Relaxed structures: RaTe

The outermost plane of Ra on both faces of a (110) film of RaTe was replaced by Sr, Cd or Ba. The film has 10 atoms in its cell. They relaxed, at the in-plane lattice that an earlier step gave it.

A (110) film of RaTe, about 13 Å thick, relaxed in PBEsol (VASP):
10
Lattice="5.0513 0 0 0 7.1437 0 0 0 23.103" pbc="T T F"
Te 2.526 0 6.539
Ra 2.526 3.572 6.661
Ra 0 0 8.951
Te 0 3.572 9
Te 2.526 0 11.551
Ra 2.526 3.572 11.551
Te 0 3.572 14.103
Ra 0 0 14.152
Ra 2.526 3.572 16.442
Te 2.526 0 16.564

A (110) film of RaTe, about 13 Å thick, relaxed in r2SCAN (VASP):
10
Lattice="5.0513 0 0 0 7.1437 0 0 0 23.103" pbc="T T F"
Te 2.526 0 6.382
Ra 2.526 3.572 6.514
Ra 0 0 8.871
Te 0 3.572 8.926
Te 2.526 0 11.551
Ra 2.526 3.572 11.551
Ra 0 0 14.232
Te 0 3.572 14.177
Ra 2.526 3.572 16.589
Te 2.526 0 16.721

A (110) film of RaTe, about 13 Å thick, with Sr for the outermost Ra, relaxed in PBEsol (VASP):
10
Lattice="5.0513 0 0 0 7.1437 0 0 0 23.0235" pbc="T T F"
Te 2.526 0 6.556
Sr 2.526 3.572 6.888
Ra 0 0 8.903
Te 0 3.572 8.917
Te 2.526 0 11.512
Ra 2.526 3.572 11.512
Ra 0 0 14.121
Te 0 3.572 14.106
Sr 2.526 3.572 16.136
Te 2.526 0 16.468

A (110) film of RaTe, about 13 Å thick, with Sr for the outermost Ra, relaxed in r2SCAN (VASP):
10
Lattice="5.0513 0 0 0 7.1437 0 0 0 23.0235" pbc="T T F"
Te 2.526 0 6.41
Sr 2.526 3.572 6.753
Ra 0 0 8.824
Te 0 3.572 8.84
Te 2.526 0 11.512
Ra 2.526 3.572 11.512
Ra 0 0 14.2
Te 0 3.572 14.184
Sr 2.526 3.572 16.27
Te 2.526 0 16.614

A (110) film of RaTe, about 13 Å thick, with Cd for the outermost Ra, relaxed in PBEsol (VASP):
10
Lattice="5.0513 0 0 0 7.1437 0 0 0 23.0235" pbc="T T F"
Te 2.526 0 6.593
Cd 2.526 3.572 7.458
Ra 0 0 8.865
Te 0 3.572 8.917
Te 2.526 0 11.512
Ra 2.526 3.572 11.512
Te 0 3.572 14.107
Ra 0 0 14.159
Cd 2.526 3.572 15.565
Te 2.526 0 16.43

A (110) film of RaTe, about 13 Å thick, with Cd for the outermost Ra, relaxed in r2SCAN (VASP):
10
Lattice="5.0513 0 0 0 7.1437 0 0 0 23.0235" pbc="T T F"
Te 2.526 0 6.442
Cd 2.526 3.572 7.308
Ra 0 0 8.766
Te 0 3.572 8.821
Te 2.526 0 11.512
Ra 2.526 3.572 11.512
Te 0 3.572 14.203
Ra 0 0 14.257
Cd 2.526 3.572 15.716
Te 2.526 0 16.582

A (110) film of RaTe, about 13 Å thick, with Ba for the outermost Ra, relaxed in PBEsol (VASP):
10
Lattice="5.0513 0 0 0 7.1437 0 0 0 23.0235" pbc="T T F"
Te 2.526 0 6.526
Ba 2.526 3.572 6.715
Ra 0 0 8.912
Te 0 3.572 8.939
Te 2.526 0 11.512
Ra 2.526 3.572 11.512
Ra 0 0 14.111
Te 0 3.572 14.084
Ba 2.526 3.572 16.309
Te 2.526 0 16.497

A (110) film of RaTe, about 13 Å thick, with Ba for the outermost Ra, relaxed in r2SCAN (VASP):
10
Lattice="5.0513 0 0 0 7.1437 0 0 0 23.0235" pbc="T T F"
Te 2.526 0 6.37
Ba 2.526 3.572 6.572
Ra 0 0 8.833
Te 0 3.572 8.868
Te 2.526 0 11.512
Ra 2.526 3.572 11.512
Ra 0 0 14.19
Te 0 3.572 14.155
Ba 2.526 3.572 16.451
Te 2.526 0 16.653
